Relaxed structures from a DFT study of an O vacancy near the interface of amorphous HfO2 on amorphous InGa3Zn2O8

They can include metastable forms and reference structures, such as a clean host or a free molecule. Learned potentials proposed many of the starting structures, and made any amorphous part.

A reaction's end (Ga30H2Hf40In10O159Zn20, charge +2), relaxed in r2SCAN:
261
Lattice="11 0 0 0 11 0 0 0 25.96" pbc="T T T"
O 6.244 8.418 0.034
Ga 0.89 4.828 0.137
O 0.764 1.311 0.382
Ga 1.765 9.377 0.542
O 4.246 0.023 0.664
O 4.545 5.777 0.793
In 9.89 2.188 0.926
O 0.446 8.098 0.867
O 3.405 8.472 0.918
Zn 4.762 1.896 0.992
O 10.214 5.865 0.96
O 7.721 9.986 1.307
Zn 7.302 0.856 1.648
O 1.827 5.47 1.643
O 7.273 5.705 1.711
Zn 7.004 8.084 1.798
In 9.786 9.814 1.833
O 1.006 10.375 1.967
Zn 5.719 4.59 2.098
Ga 4.438 9.792 2.068
Ga 1.416 1.303 2.197
O 3.155 2.055 2.221
O 6.317 2.616 2.153
Ga 0.548 6.744 2.239
O 0.408 2.989 2.392
O 8.905 7.852 2.421
O 9.277 0.941 2.499
H 8.331 3.679 2.501
Ga 8.919 5.943 2.525
In 3.475 6.776 2.456
Zn 2.695 3.876 2.668
O 5.742 0.079 2.941
O 5.218 8.107 2.874
H 8.905 3.556 2.979
O 1.697 7.835 3.161
O 4.273 4.909 3.378
O 10.574 5.732 3.491
O 3.307 10.171 3.483
Ga 1.469 9.654 3.748
Zn 3.993 0.98 3.794
Zn 6.968 2.34 3.936
Ga 0.236 4.063 3.929
O 10.23 9.692 3.99
O 1.13 0.78 4.09
O 8.213 6.077 4.314
Ga 6.645 10.547 4.424
O 1.945 4.302 4.499
In 10.013 0.834 4.566
In 8.996 8.039 4.606
Ga 5.358 7.815 4.74
O 3.464 6.885 4.847
O 7.019 8.831 4.773
O 7.882 0.874 5.006
O 10.168 3.03 5.021
O 6.422 3.637 5.109
Ga 3.529 5.03 5.168
O 3.632 2.073 5.266
Ga 7.241 5.174 5.544
O 1.569 9.274 5.585
O 5.878 6.381 5.722
O 5.598 0.183 5.807
In 1.876 1.292 6.043
Ga 2.693 7.966 6.124
Zn 4.985 2.914 6.312
O 4.511 8.603 6.377
O 9.722 7.962 6.518
O 10.842 0.396 6.575
Ga 10.456 3.491 6.81
Zn 0.016 9.369 6.758
Ga 7.092 0.688 6.939
O 4.023 4.558 6.882
Ga 4.616 10.29 7.099
O 7.996 5.147 7.24
O 10.599 5.262 7.189
O 1.117 2.797 7.263
O 2.972 0.02 7.393
Zn 5.668 7.17 7.427
O 6.327 2.246 7.547
Ga 9.158 6.595 7.628
O 9.236 2.447 7.713
O 2.029 7.42 7.728
O 8.437 10.673 7.734
Ga 9.901 0.748 8.206
O 7.424 7.589 8.23
Zn 0.941 5.869 8.326
O 6.006 10.51 8.281
In 7.701 3.57 8.664
O 0.417 9.793 8.683
Ga 4.17 4.679 8.823
Ga 7.521 9.358 8.843
O 4.552 6.657 8.909
Ga 2.193 10.337 8.932
Zn 1.733 2.674 9.01
O 3.754 2.86 9.132
Zn 5.414 1.623 9.201
O 10.223 6.879 9.243
Ga 2.874 7.405 9.447
O 6.009 4.607 9.527
O 3.553 9.203 9.48
O 2.383 5.46 9.616
O 1.908 0.787 9.967
Ga 10.738 8.678 10.036
O 9.875 0.98 10.063
O 7.141 2.045 10.095
O 8.953 9.302 10.145
In 6.334 6.615 10.186
O 6.401 8.875 10.406
O 8.849 4.162 10.466
O 1.411 7.88 10.606
O 4.767 0.641 10.678
Ga 9.547 5.868 10.714
O 1.142 3.143 10.761
Ga 4.831 9.84 10.77
Ga 8.27 0.92 11.023
Zn 0.455 0.427 11.144
In 3.279 1.981 11.206
O 8.133 6.868 11.189
Ga 1.857 4.797 11.442
Zn 7.248 3.48 11.569
O 3.57 4.015 11.659
O 10.982 5.319 11.697
Ga 7.928 8.811 11.688
O 5.097 6.677 11.864
O 0.086 9.583 11.859
In 10.275 3.128 12.023
O 7.623 10.672 12.204
O 4.496 9.314 12.448
O 8.351 2.084 12.507
Ga 4.741 5.055 12.53
Ga 1.157 8.031 12.508
O 10.996 1.281 12.826
O 2.123 6.316 12.824
O 2.842 0.926 12.937
O 6.252 4.131 12.983
Zn 5.711 8.004 13.23
O 1.311 3.716 13.321
O 10.599 7.396 13.407
O 7.602 8.245 13.385
Zn 10.389 10.389 13.477
Zn 3.447 10.206 13.681
O 9.723 4.175 13.818
Hf 0.255 5.508 13.88
Hf 7.413 0.797 14.094
Hf 1.578 1.934 14.103
O 2.107 8.608 14.081
O 4.305 5.234 14.371
Zn 8.939 7.454 14.538
O 5.734 2.02 14.708
Hf 3.183 6.912 14.724
O 8.93 10.665 14.723
Hf 5.748 4.011 15.048
O 4.926 7.925 14.992
O 0.548 10.788 15.049
O 8.472 2.125 15.339
O 6.122 10.604 15.267
O 1.672 5.649 15.371
O 3.046 2.435 15.499
O 7.342 5.051 15.604
O 10.084 5.937 15.62
O 3.297 10.566 15.564
O 0.413 2.191 15.757
Hf 9.142 4.073 15.816
Hf 9.953 0.841 16.095
Hf 4.61 0.977 16.113
O 7.962 7.863 16.161
Hf 1.556 9.449 16.172
Hf 6.181 8.855 16.425
O 2.702 7.66 16.613
O 10.998 8.091 16.708
O 5.414 3.958 17.037
O 10.972 4.11 17.066
Hf 0.698 6.192 17.082
Hf 1.843 2.982 17.152
O 10.153 10.371 17.486
O 5.966 1.211 17.603
O 5.495 7.186 17.566
O 8.455 4.267 17.74
Hf 9.15 8.483 17.737
Hf 6.866 5.626 17.8
O 9.536 1.826 17.873
O 3.51 1.86 17.891
O 4.956 9.718 17.923
O 7.516 9.702 17.882
O 2.154 10.062 17.922
O 2.202 4.814 18.02
Hf 3.701 8.078 18.431
O 1.06 1.773 18.574
O 8.258 6.842 18.693
Hf 5.292 2.839 18.787
Hf 10.07 3.642 18.901
O 10.773 5.756 18.919
O 1.674 7.502 18.999
Hf 10.087 0.41 19.236
Hf 6.422 10.929 19.191
Hf 2.691 0.485 19.31
O 6.111 4.757 19.434
O 10.154 8.431 19.544
O 3.86 6.449 19.674
O 6.929 2.092 19.79
Hf 1.805 5.61 19.92
O 4.648 0.925 19.994
O 3.279 9.411 20.101
O 8.373 10.799 20.105
O 0.785 10.792 20.194
O 0.753 3.889 20.333
O 8.896 4.53 20.306
O 9.868 2.074 20.446
O 4.198 3.435 20.422
Hf 9.485 6.507 20.446
Hf 0.987 8.769 20.503
O 6.149 9.723 20.895
O 2.392 1.573 21.139
Hf 4.768 5.315 21.156
Hf 7.623 3.257 21.256
O 0.424 6.782 21.283
O 8.068 7.675 21.333
Hf 0.584 2.259 21.49
O 2.686 5.582 21.753
Hf 8.099 9.626 21.777
Hf 4.397 9.031 21.85
O 10.274 9.454 21.92
Hf 4.244 1.981 21.959
O 6.659 4.898 21.996
O 5.303 7.162 22.023
O 2.302 8.431 22.152
O 6.25 2.131 22.511
O 4.28 10.944 22.527
O 9.15 5.737 22.552
O 8.726 2.768 22.906
O 4.269 3.944 22.896
Hf 7.229 6.685 22.949
O 0.538 3.443 23.113
Hf 1.653 6.76 23.058
O 0.442 0.923 23.226
O 7.109 8.744 23.447
O 8.67 10.738 23.473
Hf 10.67 10.141 23.71
Hf 9.71 4.303 23.799
O 3.223 1.7 24.006
O 0.35 8.2 23.969
O 4.265 8.901 24.022
Hf 7.11 2.218 24.379
O 3.097 6.329 24.436
O 0.307 5.776 24.524
O 5.785 5.954 24.49
Hf 3.949 10.835 24.548
Hf 1.354 2.148 24.617
O 6.099 0.324 24.734
Hf 4.168 4.472 24.751
O 8.386 6.785 24.79
O 1.928 10.297 24.942
O 8.061 3.962 24.995
Hf 7.506 9.922 25.097
Hf 4.614 7.444 25.363
Hf 10.183 7.362 25.36
O 5.455 3.018 25.453
O 10.697 3.474 25.517
O 2.362 3.8 25.466
O 9.618 9.446 25.504
O 8.265 1.294 25.847
Zn 7.248 5.508 25.779

A reaction's end (Ga30H2Hf40In10O159Zn20, charge +2), relaxed in r2SCAN:
261
Lattice="11 0 0 0 11 0 0 0 25.96" pbc="T T T"
Ga 0.95 4.897 0.059
O 6.159 8.559 0.104
O 0.482 1.36 0.42
Ga 1.726 9.441 0.486
O 4.403 0.026 0.698
O 4.473 5.851 0.749
O 10.327 5.895 0.847
O 0.377 8.196 0.846
O 3.322 8.477 0.846
Zn 4.71 1.968 0.897
In 9.717 2.596 0.975
O 7.82 10.025 1.405
O 1.828 5.503 1.628
O 7.193 5.927 1.624
Zn 7.264 0.899 1.68
Zn 7.046 8.002 1.787
In 9.85 9.608 1.767
O 6.14 2.844 1.922
Zn 5.663 4.754 1.937
Ga 4.377 9.678 1.953
O 1.018 10.411 1.958
Ga 1.315 1.342 2.143
H 8.873 3.992 2.093
O 3.094 2.035 2.158
Ga 0.481 6.74 2.212
O 0.466 3.039 2.43
O 8.989 7.697 2.395
Ga 8.87 5.659 2.496
In 3.42 6.774 2.458
O 9.03 1.453 2.745
Zn 2.645 3.871 2.666
O 5.183 8.117 2.823
O 1.65 7.848 3.112
O 5.921 0.52 3.212
H 8.824 2.241 3.274
O 4.271 4.901 3.365
O 3.375 10.127 3.433
O 10.566 5.724 3.488
Zn 3.89 0.96 3.712
Zn 6.205 2.499 3.741
Ga 1.498 9.655 3.717
O 10.199 9.69 3.896
Ga 0.236 4.076 3.98
O 1.169 0.738 4.102
O 8.155 5.945 4.265
O 1.966 4.305 4.53
In 8.986 7.925 4.522
O 7.027 8.835 4.627
Ga 6.768 10.626 4.576
In 10.106 0.737 4.668
Ga 5.373 7.847 4.709
O 3.463 6.919 4.829
O 10.21 2.97 5.036
O 8.116 0.747 5.186
O 6.462 3.448 5.248
Ga 3.548 5.061 5.166
O 3.673 1.95 5.294
Ga 7.183 5.085 5.52
O 1.574 9.263 5.556
O 5.868 6.366 5.67
O 5.845 0.17 6.071
In 1.909 1.198 6.093
Ga 2.741 8.003 6.141
Zn 4.919 2.832 6.445
O 9.712 7.868 6.445
O 4.559 8.625 6.368
O 10.871 0.276 6.645
Ga 10.401 3.373 6.834
Zn 0.036 9.235 6.769
Ga 7.435 0.996 6.908
O 4.028 4.546 6.876
O 7.922 5.115 7.234
Ga 4.736 10.284 7.203
O 1.059 2.68 7.29
O 10.525 5.137 7.264
Zn 5.673 7.115 7.411
O 3.014 10.922 7.407
O 9.106 2.263 7.635
Ga 9.099 6.558 7.621
O 6.305 2.247 7.661
O 2.006 7.418 7.712
O 8.335 10.683 7.912
O 7.408 7.576 8.237
Ga 9.945 0.575 8.292
Zn 0.905 5.848 8.302
In 7.685 3.567 8.707
O 0.374 9.767 8.701
O 5.787 10.333 8.687
Ga 4.168 4.652 8.843
O 4.543 6.629 8.899
Ga 7.459 9.331 8.931
Ga 2.18 10.29 8.939
Zn 1.742 2.65 9.017
O 3.755 2.829 9.107
O 10.191 6.853 9.211
Zn 5.47 1.497 9.266
Ga 2.844 7.359 9.46
O 5.997 4.586 9.59
O 2.361 5.434 9.599
O 3.46 9.14 9.583
O 1.918 0.759 9.952
O 9.924 0.968 10.108
O 7.187 2.008 10.132
Ga 10.717 8.64 10.066
In 6.316 6.589 10.231
O 8.955 9.255 10.198
O 8.868 4.124 10.451
O 6.434 8.768 10.533
O 1.337 7.793 10.616
Ga 9.553 5.837 10.697
Ga 4.874 9.845 10.69
O 4.801 0.67 10.824
O 1.147 3.111 10.767
Ga 8.313 0.884 11.059
Zn 0.52 0.414 11.197
In 3.273 1.975 11.209
O 8.141 6.801 11.229
Ga 1.847 4.774 11.442
Zn 7.228 3.436 11.577
O 3.566 4.007 11.645
O 10.977 5.286 11.695
Ga 7.958 8.746 11.752
O 5.046 6.658 11.882
O 0.113 9.578 11.89
In 10.264 3.115 12.027
O 7.693 10.63 12.245
O 4.505 9.33 12.398
O 8.336 2.07 12.536
Ga 4.725 5.033 12.546
Ga 1.143 8.01 12.517
O 10.948 1.272 12.841
O 2.118 6.294 12.832
O 2.756 0.893 12.908
O 6.259 4.138 12.983
Zn 5.677 8.023 13.202
O 1.304 3.697 13.318
O 10.583 7.369 13.403
O 7.581 8.191 13.441
Zn 10.36 10.379 13.485
Zn 3.445 10.2 13.626
O 9.72 4.166 13.831
Hf 0.256 5.491 13.879
Hf 7.409 0.79 14.1
Hf 1.539 1.91 14.109
O 2.099 8.591 14.081
O 4.307 5.206 14.392
Zn 8.913 7.365 14.561
O 5.716 2.019 14.708
Hf 3.185 6.894 14.719
O 8.922 10.656 14.754
Hf 5.787 4.01 15.042
O 4.92 7.913 14.986
O 0.551 10.827 15.055
O 6.11 10.6 15.252
O 8.443 2.12 15.357
O 1.672 5.634 15.377
O 3.007 2.395 15.495
O 3.297 10.546 15.523
O 7.382 5.045 15.604
O 10.092 5.929 15.627
O 0.347 2.249 15.743
Hf 9.178 4.042 15.836
Hf 9.94 0.85 16.102
Hf 4.597 0.96 16.1
Hf 1.565 9.459 16.14
O 7.947 7.812 16.198
Hf 6.184 8.852 16.398
O 2.693 7.655 16.605
O 10.992 8.108 16.694
O 5.429 4.005 17.033
Hf 1.835 3.002 17.139
O 10.986 4.134 17.097
Hf 0.704 6.215 17.077
O 10.148 10.388 17.495
O 5.971 1.24 17.575
O 5.497 7.213 17.57
Hf 9.149 8.502 17.728
O 8.472 4.296 17.755
Hf 6.891 5.656 17.78
O 3.516 1.883 17.875
O 9.535 1.852 17.876
O 7.515 9.724 17.852
O 4.949 9.755 17.873
O 2.15 10.075 17.899
O 2.215 4.828 18.02
Hf 3.708 8.103 18.405
O 1.07 1.788 18.558
O 8.264 6.869 18.716
Hf 5.296 2.869 18.759
Hf 10.081 3.668 18.921
O 10.785 5.787 18.932
O 1.681 7.525 18.983
Hf 10.074 0.429 19.238
Hf 6.418 10.959 19.152
Hf 2.703 0.505 19.283
O 6.144 4.779 19.434
O 10.156 8.466 19.536
O 3.869 6.479 19.65
O 6.935 2.125 19.759
Hf 1.808 5.628 19.905
O 4.659 0.954 19.968
O 3.292 9.447 20.067
O 8.352 10.825 20.094
O 0.778 10.821 20.196
O 0.772 3.904 20.338
O 8.923 4.566 20.335
O 9.887 2.092 20.441
O 4.199 3.473 20.39
Hf 9.483 6.556 20.452
Hf 0.996 8.798 20.459
O 6.128 9.749 20.862
O 2.417 1.569 21.116
Hf 4.775 5.357 21.127
Hf 7.593 3.307 21.224
O 0.426 6.84 21.28
O 8.052 7.728 21.338
Hf 0.614 2.25 21.471
O 2.695 5.644 21.73
Hf 4.385 9.076 21.835
Hf 8.039 9.681 21.778
Hf 4.25 2.024 21.936
O 10.196 9.481 21.926
O 6.657 4.952 21.994
O 5.283 7.206 22.027
O 2.299 8.509 22.11
O 6.253 2.172 22.484
O 4.318 10.988 22.521
O 9.155 5.805 22.57
O 4.255 3.99 22.837
O 8.723 2.803 22.859
Hf 7.226 6.73 22.944
Hf 1.675 6.837 23.023
O 0.581 3.414 23.096
O 0.421 0.93 23.213
O 7.058 8.795 23.463
O 8.6 10.824 23.477
Hf 9.774 4.302 23.72
Hf 10.589 10.19 23.685
O 3.222 1.741 23.992
O 0.438 8.317 24.009
O 4.197 8.958 24.019
Hf 7.153 2.232 24.351
O 0.336 5.827 24.409
O 3.1 6.357 24.403
O 5.796 5.993 24.491
Hf 4.009 10.911 24.535
O 6.122 0.371 24.714
Hf 1.311 2.089 24.67
Hf 4.153 4.488 24.691
O 8.358 6.884 24.789
O 8.152 3.98 24.988
O 1.975 10.545 25.029
Hf 7.485 9.938 25.125
O 5.467 3.05 25.304
Hf 10.198 7.362 25.289
Hf 4.613 7.475 25.32
O 10.763 3.541 25.44
O 9.556 9.438 25.442
O 2.38 3.784 25.457
Zn 7.301 5.506 25.732
O 8.223 1.388 25.948

A reaction's end (Ga30H2Hf40In10O159Zn20, charge +2), relaxed in r2SCAN:
261
Lattice="11 0 0 0 11 0 0 0 25.96" pbc="T T T"
Ga 0.887 4.813 0.143
O 6.22 8.499 0.084
O 0.654 1.28 0.409
Ga 1.77 9.383 0.541
O 4.236 0.035 0.662
O 4.544 5.783 0.788
O 0.403 8.134 0.883
O 3.394 8.474 0.911
Zn 4.756 1.919 0.99
In 9.816 2.214 0.966
O 10.224 5.884 0.959
O 7.838 10.019 1.34
Zn 7.229 0.858 1.638
O 1.829 5.469 1.639
O 7.239 5.781 1.728
Zn 6.999 8.069 1.813
In 9.858 9.663 1.783
O 1.002 10.376 1.979
O 6.255 2.638 2.146
H 8.354 3.961 2.097
Zn 5.725 4.563 2.133
Ga 4.446 9.788 2.057
Ga 1.398 1.315 2.2
O 3.128 2.057 2.196
Ga 0.553 6.731 2.245
O 0.397 2.986 2.401
O 8.9 7.843 2.444
H 8.956 3.783 2.523
In 3.479 6.763 2.452
Ga 8.911 5.959 2.55
O 8.919 1.453 2.745
Zn 2.69 3.868 2.686
O 5.759 0.046 2.91
O 5.201 8.098 2.874
O 1.701 7.848 3.14
O 4.261 4.908 3.385
O 10.576 5.72 3.485
O 3.323 10.199 3.475
Ga 1.517 9.674 3.746
Zn 4.055 1.016 3.755
Zn 7.424 2.397 3.802
Ga 0.216 4.052 3.94
O 10.141 9.77 3.931
O 1.113 0.784 4.096
O 8.232 6.11 4.334
Ga 6.635 10.579 4.435
O 1.925 4.297 4.508
In 10.004 0.848 4.615
In 8.954 8.097 4.625
Ga 5.344 7.803 4.738
O 6.976 8.845 4.781
O 3.444 6.865 4.854
O 6.596 3.574 4.982
O 7.917 0.771 5.139
O 10.152 3.046 5.051
O 3.644 2.127 5.205
Ga 3.517 5.006 5.176
Ga 7.262 5.157 5.527
O 1.538 9.247 5.564
O 5.881 6.354 5.698
O 5.549 0.218 5.783
In 1.911 1.34 6.029
Ga 2.677 7.953 6.122
Zn 5.114 2.888 6.159
O 4.497 8.589 6.367
O 9.716 7.991 6.52
O 10.871 0.414 6.604
Ga 10.477 3.511 6.829
O 4.109 4.506 6.846
Zn 0.022 9.387 6.782
Ga 7.101 0.659 6.944
Ga 4.61 10.286 7.067
O 7.997 5.147 7.234
O 10.605 5.287 7.182
O 1.156 2.841 7.253
O 2.964 0.016 7.369
Zn 5.685 7.156 7.405
O 6.353 2.246 7.523
Ga 9.159 6.603 7.62
O 2.019 7.428 7.732
O 9.286 2.467 7.759
O 8.456 10.684 7.803
Ga 9.922 0.756 8.237
O 7.43 7.586 8.225
O 6.016 10.485 8.234
Zn 0.929 5.881 8.35
In 7.713 3.566 8.66
O 0.423 9.797 8.699
Ga 4.196 4.662 8.783
O 4.556 6.644 8.881
Ga 7.535 9.352 8.851
Ga 2.203 10.343 8.924
Zn 1.735 2.68 9.012
O 3.757 2.862 9.138
Zn 5.416 1.64 9.169
O 10.22 6.88 9.246
Ga 2.882 7.399 9.441
O 6.019 4.602 9.52
O 3.556 9.199 9.474
O 2.388 5.458 9.609
O 1.915 0.793 9.961
Ga 10.748 8.677 10.048
O 9.887 0.984 10.097
O 7.141 2.041 10.091
In 6.331 6.612 10.175
O 8.964 9.287 10.166
O 6.405 8.876 10.399
O 8.85 4.159 10.474
O 4.772 0.637 10.64
O 1.418 7.872 10.608
Ga 9.543 5.867 10.718
O 1.138 3.144 10.761
Ga 4.833 9.839 10.761
Ga 8.266 0.917 11.026
Zn 0.478 0.433 11.159
In 3.298 1.981 11.197
O 8.122 6.859 11.192
Ga 1.86 4.797 11.436
Zn 7.245 3.477 11.567
O 3.568 4.011 11.669
O 10.984 5.322 11.697
Ga 7.927 8.804 11.694
O 5.091 6.679 11.853
O 0.109 9.587 11.867
In 10.272 3.122 12.018
O 7.617 10.668 12.207
O 4.503 9.324 12.443
O 8.345 2.08 12.511
Ga 4.742 5.057 12.527
Ga 1.166 8.03 12.51
O 0.003 1.285 12.841
O 2.126 6.316 12.827
O 2.851 0.931 12.93
O 6.25 4.131 12.984
Zn 5.706 8.002 13.225
O 1.317 3.723 13.324
O 10.602 7.399 13.406
O 7.598 8.239 13.389
Zn 10.395 10.386 13.478
Zn 3.45 10.208 13.679
O 9.727 4.171 13.818
Hf 0.256 5.508 13.877
Hf 7.418 0.796 14.094
Hf 1.592 1.946 14.1
O 2.115 8.607 14.083
O 4.306 5.236 14.369
Zn 8.942 7.456 14.538
O 5.742 2.019 14.71
Hf 3.185 6.91 14.726
O 8.932 10.663 14.724
O 4.928 7.924 14.991
Hf 5.742 4.009 15.05
O 0.541 10.768 15.057
O 8.483 2.123 15.341
O 6.123 10.602 15.271
O 1.671 5.65 15.373
O 3.063 2.446 15.499
O 7.337 5.049 15.608
O 10.083 5.938 15.619
O 3.296 10.573 15.562
O 0.436 2.172 15.762
Hf 9.139 4.075 15.814
Hf 9.959 0.836 16.096
Hf 4.614 0.976 16.114
O 7.966 7.866 16.161
Hf 1.562 9.444 16.172
Hf 6.183 8.853 16.425
O 2.708 7.656 16.616
O 0.001 8.089 16.714
O 5.415 3.955 17.044
O 10.971 4.103 17.061
Hf 0.695 6.189 17.081
Hf 1.847 2.978 17.153
O 10.142 10.37 17.494
O 5.967 1.208 17.608
O 5.497 7.182 17.568
O 8.457 4.265 17.742
Hf 9.149 8.482 17.74
Hf 6.865 5.619 17.806
O 9.542 1.825 17.875
O 3.509 1.855 17.891
O 4.956 9.713 17.924
O 7.511 9.696 17.89
O 2.15 10.064 17.923
O 2.199 4.809 18.024
Hf 3.705 8.073 18.433
O 1.062 1.779 18.584
O 8.258 6.838 18.697
Hf 5.29 2.834 18.793
Hf 10.072 3.64 18.901
O 10.774 5.75 18.921
O 1.678 7.497 19
Hf 10.085 0.412 19.241
Hf 6.42 10.926 19.194
Hf 2.689 0.484 19.313
O 6.117 4.747 19.445
O 10.155 8.423 19.546
O 3.865 6.445 19.677
O 6.929 2.087 19.793
Hf 1.806 5.606 19.921
O 4.645 0.927 19.996
O 3.281 9.411 20.101
O 8.373 10.793 20.11
O 0.781 10.787 20.198
O 0.75 3.892 20.35
O 8.897 4.529 20.309
O 4.195 3.437 20.427
Hf 9.486 6.505 20.449
O 9.865 2.074 20.455
Hf 0.988 8.764 20.498
O 6.148 9.723 20.905
O 2.387 1.571 21.142
Hf 4.769 5.316 21.164
Hf 7.618 3.26 21.255
O 0.426 6.78 21.285
O 8.066 7.673 21.339
Hf 0.581 2.259 21.499
O 2.689 5.582 21.754
Hf 8.092 9.624 21.783
Hf 4.392 9.035 21.854
O 10.268 9.435 21.924
Hf 4.233 1.989 21.967
O 6.658 4.9 22.006
O 5.301 7.167 22.033
O 2.303 8.431 22.149
O 6.242 2.136 22.51
O 4.28 10.95 22.529
O 9.153 5.734 22.564
O 8.709 2.776 22.917
O 4.261 3.953 22.904
Hf 7.232 6.684 22.956
O 0.524 3.422 23.139
Hf 1.661 6.76 23.057
O 0.432 0.913 23.227
O 7.123 8.741 23.475
O 8.668 10.748 23.466
Hf 10.668 10.129 23.703
Hf 9.703 4.295 23.817
O 3.194 1.696 24.008
O 0.38 8.197 23.98
O 4.253 8.909 24.028
Hf 7.098 2.216 24.379
O 3.099 6.341 24.446
O 0.315 5.761 24.519
O 5.792 5.97 24.501
Hf 1.318 2.118 24.645
Hf 3.949 10.848 24.55
O 6.092 0.33 24.732
Hf 4.15 4.477 24.76
O 8.386 6.756 24.801
O 8.066 3.943 25.041
O 1.914 10.332 24.957
Hf 7.522 9.948 25.109
Hf 10.185 7.335 25.339
O 5.444 3.021 25.419
Hf 4.628 7.455 25.364
O 10.683 3.468 25.541
O 2.35 3.778 25.473
O 9.609 9.41 25.463
O 8.252 1.261 25.846
Zn 7.232 5.492 25.8
